Relaxed surfaces of YPt2Si (Pnma)

Miller indices refer to the conventional cell with roughly a = 7.3 Å, b = 7.0 Å, c = 5.5 Å. A slab's termination, or an adsorbate's site, needn't be the most stable one. Unless it was free, the lattice is the bulk crystal's, which may come from another functional.

A (211) slab with O2H added as an adsorbate (1 H, 2 O, 24 Pt, 12 Si and 12 Y atoms), relaxed in r2SCAN with the first 30 atoms held:
51
Lattice="8.8517 0 0 -1.9887 11.3059 0 0 0 23.6817" pbc="T T F"
Pt 1.641 1.211 6.667
Si 5.107 9.652 6.847
Si 1.094 3.445 7.335
Y 3.119 7.62 7.297
Si 0.899 10.591 7.263
Pt -1.491 10.053 7.416
Pt 0.624 5.788 7.613
Y 4.123 2.091 7.722
Pt 7.318 4.129 7.67
Y 7.963 1.203 8.018
Pt 3.124 10.66 8.007
Y 6.964 7.168 8.18
Pt 3.034 4.692 8.262
Pt 0.682 8.569 8.406
Si 5.348 4.64 8.833
Pt 5.165 9.304 9.245
Pt 1.687 2.105 9.386
Si 1.676 6.611 9.553
Pt 4.109 6.706 9.915
Pt 6.112 2.635 10.001
Y -0.124 4.239 10.117
Si 6.188 0.147 10.178
Y -1.022 10.223 10.298
Pt 3.833 0.665 10.352
Pt -0.401 7.351 10.829
Y 2.464 9.098 10.884
Si 6.095 7.869 11.004
Y 3.555 3.777 11.065
Pt 6.172 5.381 11.181
Pt 8.174 1.309 11.266
Si 1.749 1.376 11.64
Pt 1.75 5.912 11.794
Pt 5.17 10.003 11.944
Si 6.951 3.391 12.317
Pt 0.441 3.364 12.837
Pt 0.781 10.753 12.813
Y 4.279 6.691 13.122
Y 5.424 0.859 13.161
Pt -1.521 8.747 13.154
Y -0.685 5.969 13.432
Pt 2.841 2.207 13.54
Pt 4.993 3.875 13.522
Pt 2.999 9.243 13.781
Si 2.348 4.531 13.869
Y 0.189 0.499 13.989
Si 0.659 8.736 13.998
Si 5.299 9.28 14.234
Pt 1.814 6.756 14.545
O 7.013 0.824 14.844
H 7.541 2.703 14.873
O 7.791 1.932 15.435

A (211) slab with O2H added as an adsorbate (1 H, 2 O, 24 Pt, 12 Si and 12 Y atoms), relaxed in r2SCAN with the first 30 atoms held:
51
Lattice="8.8517 0 0 -1.9887 11.3059 0 0 0 23.6817" pbc="T T F"
Pt 1.641 1.211 6.667
Si 5.107 9.652 6.847
Si 1.094 3.445 7.335
Y 3.119 7.62 7.297
Si 0.899 10.591 7.263
Pt -1.491 10.053 7.416
Pt 0.624 5.788 7.613
Y 4.123 2.091 7.722
Pt 7.318 4.129 7.67
Y 7.963 1.203 8.018
Pt 3.124 10.66 8.007
Y 6.964 7.168 8.18
Pt 3.034 4.692 8.262
Pt 0.682 8.569 8.406
Si 5.348 4.64 8.833
Pt 5.165 9.304 9.245
Pt 1.687 2.105 9.386
Si 1.676 6.611 9.553
Pt 4.109 6.706 9.915
Pt 6.112 2.635 10.001
Y -0.124 4.239 10.117
Si 6.188 0.147 10.178
Y -1.022 10.223 10.298
Pt 3.833 0.665 10.352
Pt -0.401 7.351 10.829
Y 2.464 9.098 10.884
Si 6.095 7.869 11.004
Y 3.555 3.777 11.065
Pt 6.172 5.381 11.181
Pt 8.174 1.309 11.266
Si 1.752 1.378 11.632
Pt 1.739 5.898 11.792
Pt 5.156 10.025 11.957
Si 6.92 3.386 12.311
Pt 0.803 10.745 12.799
Pt 0.397 3.333 12.891
Y 4.294 6.722 13.133
Pt 7.278 8.673 13.134
Y 5.429 0.842 13.347
Pt 2.806 2.203 13.545
Pt 4.955 3.9 13.52
Y -0.686 5.924 13.457
Pt 2.992 9.205 13.768
Y 0.242 0.384 13.92
Si 2.327 4.536 13.857
Si 0.623 8.718 13.948
Si 5.296 9.391 14.289
Pt 1.803 6.761 14.542
O 7.278 1.476 14.936
H 7.172 2.448 14.897
O 5.981 0.984 15.442

A (211) slab (24 Pt, 12 Si and 12 Y atoms), relaxed in r2SCAN with the first 30 atoms held:
48
Lattice="8.8517 0 0 -1.9887 11.3059 0 0 0 23.6817" pbc="T T F"
Pt 1.641 1.211 6.667
Si 5.107 9.652 6.847
Si 1.094 3.445 7.335
Y 3.119 7.62 7.297
Si 0.899 10.591 7.263
Pt -1.491 10.053 7.416
Pt 0.624 5.788 7.613
Y 4.123 2.091 7.722
Pt 7.318 4.129 7.67
Y 7.963 1.203 8.018
Pt 3.124 10.66 8.007
Y 6.964 7.168 8.18
Pt 3.034 4.692 8.262
Pt 0.682 8.569 8.406
Si 5.348 4.64 8.833
Pt 5.165 9.304 9.245
Pt 1.687 2.105 9.386
Si 1.676 6.611 9.553
Pt 4.109 6.706 9.915
Pt 6.112 2.635 10.001
Y -0.124 4.239 10.117
Si 6.188 0.147 10.178
Y -1.022 10.223 10.298
Pt 3.833 0.665 10.352
Pt -0.401 7.351 10.829
Y 2.464 9.098 10.884
Si 6.095 7.869 11.004
Y 3.555 3.777 11.065
Pt 6.172 5.381 11.181
Pt 8.174 1.309 11.266
Si 1.756 1.404 11.629
Pt 1.744 5.91 11.794
Pt 5.129 10.016 11.935
Si 6.934 3.375 12.35
Pt 0.762 10.753 12.777
Pt 0.398 3.324 12.921
Y 5.32 0.85 12.998
Y 4.319 6.813 13.164
Pt 7.17 8.667 13.178
Pt 4.965 3.89 13.511
Y -0.692 5.927 13.458
Pt 2.806 2.23 13.57
Si 2.337 4.571 13.848
Pt 2.932 9.27 13.766
Y 0.313 0.396 13.885
Si 0.541 8.733 13.929
Si 5.185 9.675 14.334
Pt 1.79 6.805 14.511
